Relaxed point defects in TeSe3O (P1)

Each is one defect in a periodic cell, named by the atoms that it adds and removes. Nearby atoms may have rearranged, and its site needn't be the most stable one. Unless it was free, the lattice is the bulk crystal's, which may come from another functional.

One interstitial Te atom (O10Se30Te11, charge +6), loosely relaxed in r2SCAN+rVV10:
51
Lattice="9.1603 -6.2451 -0.0808 5.6068 2.0391 -9.6838 6.6894 4.0625 9.5556" pbc="T T T"
Se 11.91 -2.354 -9.042
Se 9.151 1.117 -7.534
Se 4.834 1.366 -7.282
Se 10.512 -1.532 -6.888
Se 15.72 -3.333 -6.849
Se 10.847 -3.644 -5.896
Se 13.036 -0.958 -4.811
Se 8.92 -0.955 -4.693
Te 7.791 1.393 -4.287
Se 5.86 0.058 -3.121
Se 14.332 -0.194 -2.992
Se 10.299 -0.284 -2.932
Te 14.332 3.402 -1.561
Te 14.54 -2.565 -1.525
Te 6.252 -2.64 -1.36
Te 10.362 -2.542 -1.396
O 16.432 -2.216 -1.265
Te 9.714 3.526 -1.301
O 8.099 -2.328 -1.161
O 11.58 3.933 -1.184
O 12.243 -2.176 -1.047
Te 16.949 -0.258 -0.465
Te 12.733 -0.112 -0.269
O 13.805 4.703 -0.152
O 14.339 -1.263 -0.085
O 5.958 -1.186 -0.102
Te 4.361 0.013 -0.137
Te 8.549 -0.012 -0.076
O 18.487 -1.418 0.033
O 10.104 -1.255 0.07
Se 14.491 1.756 0.41
Se 10.723 -4.541 0.526
Se 5.829 1.879 0.689
Se 10.06 1.866 0.747
Se 12.259 -0.771 2.261
Se 16.018 -0.849 2.38
Se 7.728 -0.645 2.46
Se 12.671 3.34 2.767
Se 8.805 -2.99 2.971
Se 14.018 0.266 3.302
Se 12.931 -3.632 3.402
Se 8.046 2.732 3.562
Se 4.625 0.329 3.809
Se 9.064 0.612 3.889
Se 11.586 2.759 4.686
Se 11.473 -2.982 5.124
Se 6.482 3.127 5.244
Se 8.008 4.147 6.784
Se 12.878 -2.114 6.885
O 10.519 1.844 8.265
Te 6.671 3.798 9.04

One interstitial Te atom (O10Se30Te11, charge -2), loosely relaxed in r2SCAN+rVV10:
51
Lattice="9.1603 -6.2451 -0.0808 5.6068 2.0391 -9.6838 6.6894 4.0625 9.5556" pbc="T T T"
Se 12.069 -2.278 -9.196
Se 10.378 -1.561 -6.441
Se 14.254 -1.339 -6.205
Te 6.975 1.74 -6.2
Se 11.153 -3.818 -6.145
Se 14.458 -3.287 -4.773
Se 8.875 -1.122 -4.689
Se 12.746 -0.433 -4.633
Se 9.518 2.537 -4.604
Se 5.993 -0.257 -3.118
Se 10.165 -0.191 -2.941
Se 14.275 0.127 -2.926
Te 6.198 -2.657 -1.755
Te 9.824 3.711 -1.838
O 8.046 -2.569 -1.709
Te 14.715 -2.53 -1.679
O 16.541 -2.113 -1.619
O 11.677 3.97 -1.61
Te 10.395 -2.598 -1.504
O 12.237 -2.253 -1.133
Te 17.197 -0.063 -0.417
O 5.969 -1.381 -0.275
O 18.695 -1.317 -0.313
Te 12.815 -0.145 -0.27
O 14.44 -1.287 -0.154
Te 4.329 -0.237 -0.225
Te 8.523 0.032 -0.178
O 9.947 -1.418 -0.025
Se 6.034 1.826 0.298
Se 10.144 1.795 0.43
Se 14.333 1.857 0.361
Se 10.592 -4.379 0.615
Se 11.595 5.082 1.917
Se 16.348 -0.796 1.983
Se 12.104 -1.044 2.149
Se 4.112 -0.74 2.159
Se 7.681 -0.692 2.287
Se 12.729 2.368 3.086
Se 8.354 2.7 3.101
Se 12.925 -3.883 3.534
Se 13.451 0.202 3.602
Se 9.145 0.52 3.628
Se 11.201 3.047 4.791
Se 11.546 -2.604 4.946
Se 6.872 3.271 4.852
Se 13.186 -2.084 6.544
Se 8.345 4.052 6.503
Te 8.495 1.636 7.938
O 10.362 1.876 8.262
Te 15.766 -2.128 9.294
O 8.205 2.909 9.377

One interstitial Te atom (O10Se30Te11, charge -4), loosely relaxed in r2SCAN+rVV10:
51
Lattice="9.1603 -6.2451 -0.0808 5.6068 2.0391 -9.6838 6.6894 4.0625 9.5556" pbc="T T T"
Se 12.157 -2.326 -9.156
Se 4.808 1.465 -7.334
Te 7.502 1.689 -6.829
Se 10.317 -1.439 -6.376
Se 10.898 -3.754 -6.052
Se 14.147 -1.858 -5.87
Se 8.727 -0.786 -4.736
Se 13.761 -3.824 -4.622
Se 12.794 -0.396 -4.635
Se 9.95 2.76 -4.514
Se 5.838 -0.305 -3.039
Se 9.996 0.182 -2.999
Se 14.301 0.276 -2.944
Te 9.792 3.716 -1.9
Te 14.613 -2.402 -1.777
Te 10.562 -2.869 -1.713
Te 6.208 -2.735 -1.683
O 8.058 -2.49 -1.705
O 11.622 4.002 -1.579
O 16.478 -1.962 -1.492
O 12.418 -2.475 -1.284
Te 8.718 -0.242 -0.401
Te 17.166 -0.112 -0.412
O 18.659 -1.325 -0.273
Te 12.732 -0.117 -0.282
O 13.791 4.784 -0.315
Te 12.202 6.006 -0.257
O 10.132 -1.623 -0.222
O 5.951 -1.462 -0.186
O 14.362 -1.266 -0.179
Te 4.447 -0.143 -0.155
Se 6.017 1.865 0.116
Se 10.195 1.676 0.268
Se 14.119 1.881 0.403
Se 10.865 -4.754 0.781
Se 16.181 -0.77 1.957
Se 7.974 -0.899 2.141
Se 12.091 -0.915 2.18
Se 4.617 -0.335 2.405
Se 12.347 2.636 3.044
Se 8.313 2.664 3.06
Se 13.08 -3.677 3.586
Se 9.172 0.493 3.552
Se 13.333 0.511 3.559
Se 10.957 3.06 4.911
Se 6.954 3.287 4.895
Se 11.545 -2.607 4.998
Se 13.137 -1.993 6.632
Se 8.423 4.03 6.56
Te 8.518 1.536 7.894
O 10.353 1.661 8.216

One interstitial Te atom (O10Se30Te11, charge +3, atomic moments summing to 0.7 μB), loosely relaxed in r2SCAN+rVV10:
51
Lattice="9.1603 -6.2451 -0.0808 5.6068 2.0391 -9.6838 6.6894 4.0625 9.5556" pbc="T T T"
Se 11.906 -2.339 -8.966
Se 9.239 1.155 -7.386
Se 4.861 1.476 -7.425
Se 15.671 -3.355 -6.687
Se 10.224 -1.619 -6.243
Se 10.969 -3.847 -5.927
Se 13.118 -0.981 -4.72
Se 8.653 -1.127 -4.57
Te 7.168 2.204 -3.996
Se 5.841 0.135 -3.067
Se 14.585 -0.228 -3.037
Se 9.943 -0.105 -2.878
Te 14.724 -2.582 -1.625
Te 10.35 -2.521 -1.489
Te 14.238 3.396 -1.472
Te 9.769 3.671 -1.467
Te 6.179 -2.849 -1.334
O 8.009 -2.479 -1.276
O 12.204 -2.109 -1.199
O 11.639 3.967 -1.181
O 16.55 -2.264 -1.149
Te 12.796 -0.171 -0.264
O 5.932 -1.276 -0.189
Te 16.987 -0.2 -0.227
Te 8.504 -0.027 -0.183
O 14.376 -1.326 -0.102
O 18.639 -1.312 -0.086
Te 4.333 -0.093 -0.14
O 13.828 4.753 -0.1
O 9.991 -1.356 0.049
Se 10.788 -4.463 0.424
Se 14.422 1.743 0.571
Se 5.907 1.752 0.573
Se 10.021 1.846 0.569
Se 16.204 -0.889 2.193
Se 11.914 -0.779 2.175
Se 7.69 -0.689 2.44
Se 8.749 -2.925 2.978
Se 13.201 -3.578 3.148
Se 12.465 2.706 3.131
Se 8.217 2.676 3.377
Se 13.181 0.489 3.638
Se 4.839 0.465 3.743
Se 9.061 0.524 3.902
Se 11.737 -2.975 4.937
Se 11.022 3.39 4.853
Se 6.693 3.244 5.106
Se 13.101 -2.189 6.681
Se 8.199 4.017 6.783
O 10.452 1.742 8.374
Te 6.7 3.898 9.156

One interstitial Te atom (O10Se30Te11, charge +1, atomic moments summing to 0.7 μB), loosely relaxed in r2SCAN+rVV10:
51
Lattice="9.1603 -6.2451 -0.0808 5.6068 2.0391 -9.6838 6.6894 4.0625 9.5556" pbc="T T T"
Se 12.018 -2.316 -9.088
Se 9.166 1.217 -7.353
Se 14.408 -1.373 -6.519
Se 15.282 -3.634 -6.356
Se 10.314 -1.571 -6.334
Se 11.013 -3.796 -5.924
Se 8.813 -1.013 -4.619
Se 13.037 -0.955 -4.638
Te 7.236 1.99 -3.543
Se 14.545 -0.202 -2.986
Se 5.684 -0.011 -2.992
Se 10.184 -0.105 -2.939
Te 14.744 -2.605 -1.584
Te 14.204 3.485 -1.552
Te 10.413 -2.518 -1.515
Te 9.802 3.67 -1.511
Te 6.159 -2.742 -1.387
O 7.991 -2.336 -1.299
O 11.653 3.953 -1.268
O 12.243 -2.157 -1.163
O 16.555 -2.209 -1.069
Te 17.012 -0.198 -0.257
Te 12.846 -0.141 -0.233
Te 8.509 -0.045 -0.195
O 5.884 -1.257 -0.131
O 18.667 -1.307 -0.122
Te 4.286 -0.052 -0.094
O 13.829 4.815 -0.144
O 10.042 -1.309 -0.019
O 14.407 -1.281 -0.031
Se 10.717 -4.4 0.454
Se 14.428 1.804 0.519
Se 10.028 1.858 0.529
Se 5.872 1.802 0.588
Se 11.358 5.453 1.929
Se 16.244 -0.836 2.205
Se 11.945 -0.73 2.196
Se 7.688 -0.754 2.255
Se 12.495 2.722 3.096
Se 13.16 -3.56 3.218
Se 8.228 2.641 3.277
Se 9.019 0.442 3.727
Se 13.217 0.53 3.674
Se 4.805 0.506 3.781
Se 10.959 3.401 4.751
Se 11.663 -3.013 4.986
Se 6.784 3.247 5.064
Se 13.059 -2.163 6.675
Se 8.331 3.96 6.689
O 10.431 1.776 8.332
Te 6.709 4.011 9.207

One interstitial Te atom (O10Se30Te11, charge -1, atomic moments summing to 0.6 μB), loosely relaxed in r2SCAN+rVV10:
51
Lattice="9.1603 -6.2451 -0.0808 5.6068 2.0391 -9.6838 6.6894 4.0625 9.5556" pbc="T T T"
Se 12.048 -2.257 -9.197
Se 10.354 -1.535 -6.436
Te 7 1.756 -6.329
Se 11.165 -3.775 -6.164
Se 14.267 -1.354 -6.23
Se 14.54 -3.3 -4.786
Se 8.856 -1.171 -4.674
Se 12.753 -0.487 -4.634
Se 9.399 2.372 -4.536
Se 6.002 -0.221 -3.109
Se 10.163 -0.196 -2.957
Se 14.269 0.115 -2.936
Te 9.813 3.739 -1.755
Te 6.211 -2.638 -1.749
O 8.06 -2.55 -1.685
Te 14.747 -2.531 -1.68
O 16.57 -2.109 -1.608
Te 10.409 -2.575 -1.521
O 11.675 4.007 -1.525
O 12.257 -2.223 -1.142
Te 17.168 -0.014 -0.411
O 5.975 -1.359 -0.267
O 18.679 -1.28 -0.294
Te 4.364 -0.184 -0.253
Te 12.824 -0.166 -0.272
O 14.46 -1.289 -0.163
Te 8.531 0.034 -0.186
O 9.978 -1.395 -0.039
Se 6.047 1.844 0.306
Se 10.145 1.814 0.423
Se 14.369 1.846 0.365
Se 10.616 -4.366 0.553
Se 11.547 5.115 1.876
Se 16.361 -0.783 1.99
Se 12.141 -1.052 2.164
Se 4.18 -0.621 2.165
Se 7.726 -0.696 2.288
Se 12.683 2.397 3.091
Se 8.404 2.692 3.111
Se 12.588 -4.144 3.572
Se 13.433 0.233 3.622
Se 9.209 0.515 3.607
Se 11.184 3.099 4.814
Se 6.88 3.201 4.837
Se 11.459 -2.615 5.008
Se 13.224 -2.142 6.465
Se 8.278 4.047 6.511
Te 8.531 1.61 7.971
O 10.387 1.892 8.273
Te 15.783 -2.153 9.217
O 8.223 2.909 9.388

One interstitial Se atom (O10Se31Te10, charge +2), relaxed in r2SCAN+rVV10:
51
Lattice="9.1603 -6.2451 -0.0808 5.6068 2.0391 -9.6838 6.6894 4.0625 9.5556" pbc="T T T"
Se 11.902 -2.32 -9.012
Se 4.887 1.485 -7.461
Se 9.288 1.165 -7.336
Se 15.747 -3.287 -6.898
Se 10.238 -1.611 -6.302
Se 10.899 -3.851 -5.944
Se 13.203 -1.014 -4.872
Se 8.662 -1.014 -4.649
Se 6.968 2.278 -3.777
Se 14.544 -0.264 -3.103
Se 5.982 0.238 -3.069
Se 10.032 -0.174 -2.933
Te 14.776 -2.642 -1.768
O 8.011 -2.639 -1.52
Te 10.236 -2.384 -1.481
Te 9.69 3.729 -1.5
Te 6.168 -2.872 -1.408
Te 14.267 3.382 -1.443
O 16.556 -2.238 -1.174
O 11.588 4.014 -1.207
O 12.107 -2.085 -1.065
O 6.019 -1.279 -0.258
Te 12.8 -0.24 -0.267
O 14.406 -1.313 -0.174
Te 16.933 -0.158 -0.223
O 18.602 -1.269 -0.103
Te 4.406 -0.112 -0.091
O 13.799 4.713 -0.08
Te 8.412 0.148 -0.047
O 9.845 -1.312 0.082
Se 10.845 -4.555 0.523
Se 14.457 1.742 0.563
Se 5.953 1.784 0.582
Se 9.986 1.966 0.609
Se 16.12 -0.87 2.173
Se 11.903 -0.748 2.184
Se 7.697 -0.626 2.442
Se 8.92 -3.018 2.871
Se 12.52 2.76 3.145
Se 13.151 -3.558 3.225
Se 8.194 2.766 3.423
Se 13.177 0.514 3.656
Se 4.822 0.518 3.812
Se 9.063 0.597 3.861
Se 11.116 3.498 4.9
Se 11.655 -2.937 4.968
Se 6.694 3.309 5.162
Se 13.042 -2.148 6.684
Se 8.24 4.028 6.824
O 10.477 1.753 8.406
Te 6.662 3.841 9.178

One interstitial Se atom (O10Se31Te10, charge +4), loosely relaxed in r2SCAN+rVV10:
51
Lattice="9.1603 -6.2451 -0.0808 5.6068 2.0391 -9.6838 6.6894 4.0625 9.5556" pbc="T T T"
Se 12.048 -2.375 -9.232
Se 8.854 1.15 -7.532
Se 4.655 1.37 -7.367
Se 10.193 -1.49 -6.31
Se 14.09 -1.487 -6.193
Se 10.883 -3.718 -5.909
Se 15.02 -3.642 -5.908
Se 8.712 -0.75 -4.577
Se 12.511 -0.849 -4.561
Se 14.1 0.134 -2.985
Se 5.765 -0.023 -2.867
Se 10.107 0.042 -2.822
Te 14.048 3.556 -1.592
Te 6.126 -2.52 -1.546
Te 10.345 -2.534 -1.47
Te 9.94 3.37 -1.478
Te 14.803 -2.936 -1.436
O 16.608 -2.505 -1.433
O 11.779 3.708 -1.404
O 7.953 -2.152 -1.255
O 12.212 -2.222 -1.28
Te 12.984 -0.233 -0.712
Te 17.236 -0.2 -0.453
Te 4.11 -0.247 -0.289
O 14.412 -1.473 -0.16
O 18.777 -1.45 -0.247
Te 8.525 -0.058 -0.229
O 13.781 4.848 -0.136
O 5.746 -1.323 -0.026
O 10.027 -1.311 0.03
Se 14.575 1.666 0.255
Se 10.584 -4.32 0.556
Se 5.785 1.72 0.644
Se 10.111 1.793 0.604
Se 16.277 -0.786 2.072
Se 7.641 -0.608 2.306
Se 12.834 -0.666 2.586
Se 13.415 -3.775 3.031
Se 8.284 3.044 2.976
Se 12.605 2.794 3.31
Se 10.841 -1.482 3.423
Se 4.673 0.224 3.621
Se 8.959 0.611 3.721
Se 13.582 0.869 4.255
Se 11.898 -3.314 4.919
Se 6.956 2.995 4.916
Se 11 3.394 4.961
Se 13.19 -2.242 6.471
Se 8.258 3.978 6.553
O 10.332 1.973 8.36
Te 15.791 -2.142 9.381

One interstitial Se atom (O10Se31Te10, charge -2), loosely relaxed in r2SCAN+rVV10:
51
Lattice="9.1603 -6.2451 -0.0808 5.6068 2.0391 -9.6838 6.6894 4.0625 9.5556" pbc="T T T"
O 7.292 0.927 -9.619
Se 12.053 -2.158 -8.917
Se 9.101 1.315 -7.362
Se 14.505 -1.629 -6.422
Se 10.215 -1.416 -6.301
Se 5.984 2.353 -5.935
Se 11.02 -3.611 -5.798
Se 13.143 -1.02 -4.564
Se 8.766 -0.847 -4.53
Se 7.631 2.324 -3.146
Se 5.719 -0.328 -2.955
Se 14.697 -0.241 -2.974
Se 10.231 -0.106 -2.853
Te 14.955 -2.827 -1.596
O 7.948 -2.507 -1.567
Te 9.331 3.622 -1.647
Te 6.099 -2.705 -1.526
Te 10.33 -2.592 -1.416
Te 13.991 3.531 -1.414
O 12.201 -2.233 -1.09
O 12.027 3.954 -1.11
O 16.692 -2.189 -0.864
Te 12.903 -0.342 -0.371
Te 12.234 5.912 -0.35
O 18.774 -1.144 -0.25
Te 4.207 -0.309 -0.234
O 5.918 -1.324 -0.11
Te 8.424 0.025 -0.148
Te 17.214 0.038 -0.079
O 9.915 -1.371 0.034
O 14.462 -1.396 -0.037
Se 5.989 1.709 0.501
Se 14.307 1.801 0.543
Se 9.954 1.855 0.546
Se 10.614 -4.381 0.55
Se 11.862 -0.775 2.051
Se 11.326 5.322 2.072
Se 7.635 -0.863 2.272
Se 16.396 -0.785 2.295
Se 13.181 -3.44 3.09
Se 12.463 2.59 3.159
Se 8.207 2.587 3.292
Se 13.198 0.381 3.569
Se 4.778 0.615 3.73
Se 8.931 0.361 3.753
Se 11.588 -2.822 4.75
Se 10.914 3.052 4.93
Se 6.81 3.289 5.086
Se 12.927 -2.229 6.563
Se 8.311 4.07 6.729
O 10.402 1.871 8.634

One interstitial Se atom (O10Se31Te10, charge -4), relaxed in r2SCAN+rVV10:
51
Lattice="9.1603 -6.2451 -0.0808 5.6068 2.0391 -9.6838 6.6894 4.0625 9.5556" pbc="T T T"
Se 12.196 -2.283 -8.845
Se 8.583 1.462 -7.598
Se 10.335 -1.378 -6.268
Se 6.527 1.557 -6.124
Se 10.965 -3.657 -5.873
Se 9.952 2.277 -5.889
Se 14.065 -2.218 -5.627
Se 8.812 -0.776 -4.585
Se 12.709 -0.639 -4.434
Se 6.102 -0.094 -3.128
Se 14.453 0.124 -3.04
Se 10.069 0.268 -2.881
O 16.64 -2.257 -1.985
Te 6.277 -2.502 -1.814
Te 14.791 -2.423 -1.842
Te 10.444 -2.419 -1.557
O 8.152 -2.316 -1.626
Te 9.735 3.84 -1.633
O 12.32 -2.01 -1.162
O 11.639 4.024 -1.193
O 14.628 -1.24 -0.282
Te 4.519 0.082 -0.271
O 6.049 -1.151 -0.209
Te 12.92 -0.169 -0.18
Te 8.541 0.075 -0.219
O 13.86 4.859 -0.191
Te 17.289 0.166 -0.146
O 18.457 -1.485 -0.039
O 10.009 -1.278 -0.033
Se 10.838 -4.368 0.137
Se 6.037 2.066 0.315
Se 14.603 1.932 0.468
Se 10.094 1.866 0.552
Se 11.559 4.918 1.967
Se 7.441 -0.626 2.092
Se 12.612 -0.766 2.156
Se 16.236 -0.656 2.222
Se 13.394 -3.7 3.14
Se 9.931 -2.726 3.083
Se 8.247 2.616 3.378
Se 12.109 2.013 3.585
Se 8.87 0.334 3.664
Se 11.724 -2.905 4.61
Se 6.677 3.233 5.088
Se 10.966 3.469 5.066
Se 12.545 0.384 5.261
Se 8.108 4.155 6.751
Se 13.438 -2.074 6.9
Te 8.721 1.491 8.131
O 10.519 1.948 8.194
Te 6.6 3.912 9.172

One interstitial Se atom (O10Se31Te10, charge +1, atomic moments summing to 0.7 μB), loosely relaxed in r2SCAN+rVV10:
51
Lattice="9.1603 -6.2451 -0.0808 5.6068 2.0391 -9.6838 6.6894 4.0625 9.5556" pbc="T T T"
Se 11.923 -2.316 -9.033
Se 4.712 1.425 -7.626
Se 9.16 1.271 -7.384
Se 14.503 -1.371 -6.57
Se 15.354 -3.629 -6.386
Se 10.243 -1.497 -6.327
Se 10.961 -3.732 -5.95
Se 13.1 -0.978 -4.703
Se 8.739 -0.96 -4.606
Se 7.074 2.101 -3.431
Se 14.557 -0.229 -3.026
Se 5.901 0.124 -3.018
Se 10.106 -0.069 -2.918
Te 14.745 -2.638 -1.624
O 8.019 -2.591 -1.49
Te 10.346 -2.476 -1.519
Te 14.213 3.478 -1.503
Te 9.792 3.717 -1.55
Te 6.18 -2.845 -1.398
O 11.643 3.996 -1.281
O 16.543 -2.198 -1.096
O 12.192 -2.081 -1.135
Te 12.808 -0.185 -0.29
O 5.972 -1.276 -0.209
Te 16.97 -0.208 -0.243
O 14.387 -1.293 -0.072
O 18.642 -1.289 -0.142
Te 4.359 -0.095 -0.146
Te 8.495 0.044 -0.112
O 13.815 4.822 -0.129
O 9.934 -1.355 0.026
Se 10.78 -4.417 0.387
Se 14.401 1.807 0.513
Se 10.021 1.913 0.534
Se 5.922 1.786 0.565
Se 16.201 -0.815 2.205
Se 11.905 -0.703 2.168
Se 7.741 -0.702 2.349
Se 12.51 2.77 3.093
Se 13.155 -3.516 3.187
Se 8.238 2.72 3.335
Se 13.184 0.544 3.648
Se 4.788 0.548 3.752
Se 9.048 0.535 3.797
Se 11.085 3.512 4.831
Se 11.661 -2.97 4.954
Se 6.743 3.31 5.078
Se 13.058 -2.136 6.66
Se 8.286 4.039 6.723
O 10.438 1.801 8.368
Te 6.722 4.033 9.171

One interstitial Se atom (O10Se31Te10, charge +3, atomic moments summing to 0.7 μB), loosely relaxed in r2SCAN+rVV10:
51
Lattice="9.1603 -6.2451 -0.0808 5.6068 2.0391 -9.6838 6.6894 4.0625 9.5556" pbc="T T T"
Se 12.028 -2.354 -9.233
Se 8.814 1.189 -7.577
Se 4.614 1.373 -7.392
Se 10.195 -1.462 -6.323
Se 14.116 -1.508 -6.187
Se 10.848 -3.71 -5.948
Se 14.98 -3.69 -5.891
Se 12.517 -0.857 -4.575
Se 8.736 -0.728 -4.578
Se 14.109 0.114 -2.987
Se 5.778 -0.006 -2.856
Se 10.141 0.038 -2.832
Te 6.141 -2.532 -1.562
Te 10.371 -2.553 -1.488
O 16.594 -2.482 -1.458
Te 9.912 3.412 -1.495
Te 14.793 -2.928 -1.441
O 11.751 3.761 -1.38
O 12.236 -2.251 -1.296
O 7.964 -2.183 -1.277
Te 12.991 -0.218 -0.705
Te 17.194 -0.183 -0.41
Te 4.119 -0.254 -0.327
O 14.413 -1.467 -0.151
O 18.741 -1.44 -0.232
Te 8.561 -0.058 -0.216
O 13.753 4.845 -0.128
O 5.737 -1.345 -0.036
O 10.06 -1.321 0.007
Se 14.528 1.721 0.204
Se 10.578 -4.317 0.556
Se 5.834 1.707 0.621
Se 10.112 1.801 0.598
Se 16.222 -0.718 2.034
Se 7.681 -0.648 2.263
Se 12.876 -0.706 2.662
Se 4.369 2.384 3.078
Se 8.3 2.888 3.14
Se 12.569 2.811 3.326
Se 10.919 -1.598 3.529
Se 4.704 0.133 3.601
Se 8.974 0.643 3.693
Se 13.586 0.9 4.262
Se 11.971 -3.399 4.875
Se 6.847 3.195 4.978
Se 10.976 3.379 5
Se 13.196 -2.303 6.493
Se 8.23 4.094 6.648
Te 8.405 1.584 8.029
O 10.305 1.993 8.332
Te 15.785 -2.137 9.359

One interstitial O atom (O11Se30Te10, charge +2), loosely relaxed in r2SCAN+rVV10:
51
Lattice="9.1603 -6.2451 -0.0808 5.6068 2.0391 -9.6838 6.6894 4.0625 9.5556" pbc="T T T"
Se 12.112 -2.398 -9.098
Se 9.084 1.247 -7.422
Se 4.707 1.285 -7.324
Se 10.233 -1.557 -6.386
Se 14.439 -1.546 -6.442
Se 15.187 -3.69 -5.891
Se 10.536 -3.787 -5.609
Se 12.871 -0.927 -4.724
Se 8.729 -0.807 -4.703
Se 14.341 -0.142 -3.054
Se 5.94 -0.189 -2.976
Se 10.151 -0.074 -2.993
O 17.309 0.494 -2.128
Te 14.717 -2.554 -1.654
Te 10.372 -2.487 -1.58
Te 9.874 3.417 -1.567
Te 14.296 3.422 -1.555
Te 6.182 -2.588 -1.458
O 11.703 3.745 -1.465
O 16.549 -2.156 -1.394
O 12.229 -2.155 -1.28
O 8.039 -2.218 -1.151
O 18.77 -1.332 -0.375
Te 12.807 -0.139 -0.397
Te 17.172 -0.217 -0.277
Te 8.489 -0.104 -0.204
Te 4.313 -0.049 -0.157
O 14.333 -1.367 -0.145
O 10.11 -1.26 -0.065
O 13.81 4.639 -0.066
O 5.88 -1.285 -0.031
Se 10.731 -4.445 0.415
Se 14.558 1.657 0.383
Se 5.831 1.869 0.522
Se 9.992 1.878 0.558
Se 12.061 -0.793 2.105
Se 7.757 -0.735 2.27
Se 15.589 -0.751 2.665
Se 12.506 3.207 2.875
Se 13.081 -3.616 3.23
Se 8.01 2.746 3.397
Se 13.538 0.283 3.509
Se 9.069 0.621 3.597
Se 4.731 0.457 3.761
Se 11.47 -3.031 4.839
Se 11.295 3.014 4.871
Se 6.73 2.913 5.332
Se 13.037 -2.161 6.476
Se 8.274 3.956 6.793
O 10.513 1.778 8.364
Te 6.801 3.958 9.242

One interstitial O atom (O11Se30Te10, charge +4), loosely relaxed in r2SCAN+rVV10:
51
Lattice="9.1603 -6.2451 -0.0808 5.6068 2.0391 -9.6838 6.6894 4.0625 9.5556" pbc="T T T"
Se 11.99 -2.473 -9.063
Se 4.685 1.479 -7.29
O 7.856 2.145 -7.124
Se 9.229 1.298 -6.727
Se 10.312 -1.593 -6.582
Se 14.935 -3.365 -5.953
Se 13.263 -1.232 -4.856
Se 8.858 -0.749 -4.789
Se 14.442 -0.174 -3.2
Se 10.281 -0.069 -3.149
Se 5.516 0.229 -2.934
Te 14.607 -2.675 -1.566
Te 9.844 3.601 -1.569
Te 10.471 -2.725 -1.514
Te 14.059 3.549 -1.536
Te 6.28 -2.98 -1.377
O 8.071 -2.505 -1.388
O 12.32 -2.326 -1.309
O 16.492 -2.239 -1.313
O 11.67 3.965 -1.249
Te 4.395 -0.282 -0.713
Te 16.976 -0.368 -0.409
Te 8.608 -0.067 -0.327
O 5.857 -1.466 -0.153
O 10.135 -1.339 -0.162
O 14.369 -1.316 -0.173
Te 12.776 -0.108 -0.24
O 18.606 -1.445 -0.147
O 13.781 4.8 -0.047
Se 5.884 1.691 0.352
Se 10.78 -4.393 0.486
Se 10.109 1.773 0.484
Se 14.337 1.8 0.453
Se 16.084 -0.884 2.049
Se 12.031 -0.801 2.236
Se 7.646 -0.698 2.159
Se 8.937 -3.13 2.794
Se 13.254 -3.552 3.3
Se 8.212 2.657 3.317
Se 12.329 2.75 3.343
Se 17.481 0.258 3.512
Se 8.976 0.443 3.677
Se 13.213 0.575 3.677
Se 4.95 0.7 4.339
Se 11.689 -2.864 4.947
Se 10.698 3.306 4.971
Se 6.767 3.321 5.089
Se 13.107 -2.196 6.694
Se 8.179 4.167 6.819
O 10.338 1.818 8.276
Te 6.695 4.028 9.362

One interstitial O atom (O11Se30Te10, charge -2), loosely relaxed in r2SCAN+rVV10:
51
Lattice="9.1603 -6.2451 -0.0808 5.6068 2.0391 -9.6838 6.6894 4.0625 9.5556" pbc="T T T"
Se 12.018 -2.225 -9.15
Se 9.03 1.26 -7.374
Se 4.771 1.37 -7.369
Se 10.196 -1.468 -6.415
Se 14.503 -1.449 -6.367
Se 10.878 -3.692 -5.949
Se 6.083 2.56 -5.879
Se 12.975 -0.774 -4.677
Se 8.754 -0.864 -4.641
Se 5.75 -0.128 -3.057
Se 10.286 -0.096 -3.003
Se 14.307 0.26 -2.997
Te 6.131 -2.56 -1.625
Te 10.468 -2.589 -1.563
O 7.979 -2.389 -1.577
Te 14.12 3.554 -1.573
Te 9.89 3.621 -1.5
Te 15.251 -3.263 -1.368
O 12.358 -2.367 -1.4
O 7.317 1.45 -1.445
O 11.764 3.944 -1.29
O 16.847 -2.288 -1.04
Te 13.043 -0.469 -0.591
Te 8.569 0.055 -0.459
Te 17.208 -0.121 -0.329
O 14.609 -1.495 -0.234
Te 4.226 -0.148 -0.17
O 10.16 -1.4 -0.108
O 18.85 -1.283 -0.136
O 5.887 -1.238 -0.14
O 13.831 4.826 -0.089
Se 14.444 1.698 0.288
Se 10.167 1.812 0.442
Se 10.731 -4.4 0.492
Se 5.393 1.933 0.954
Se 11.944 -0.857 2.01
Se 7.743 -0.685 2.089
Se 16.236 -0.742 2.059
Se 12.639 2.49 3.159
Se 8.157 2.739 3.221
Se 12.871 -3.463 3.316
Se 13.255 0.259 3.594
Se 9.03 0.544 3.566
Se 4.645 0.546 3.77
Se 11.039 3.048 4.847
Se 6.744 3.302 5.03
Se 11.508 -2.914 5.18
Se 13.127 -2.112 6.705
Se 8.239 4.097 6.679
O 10.367 1.916 8.396
Te 6.687 4.038 9.409
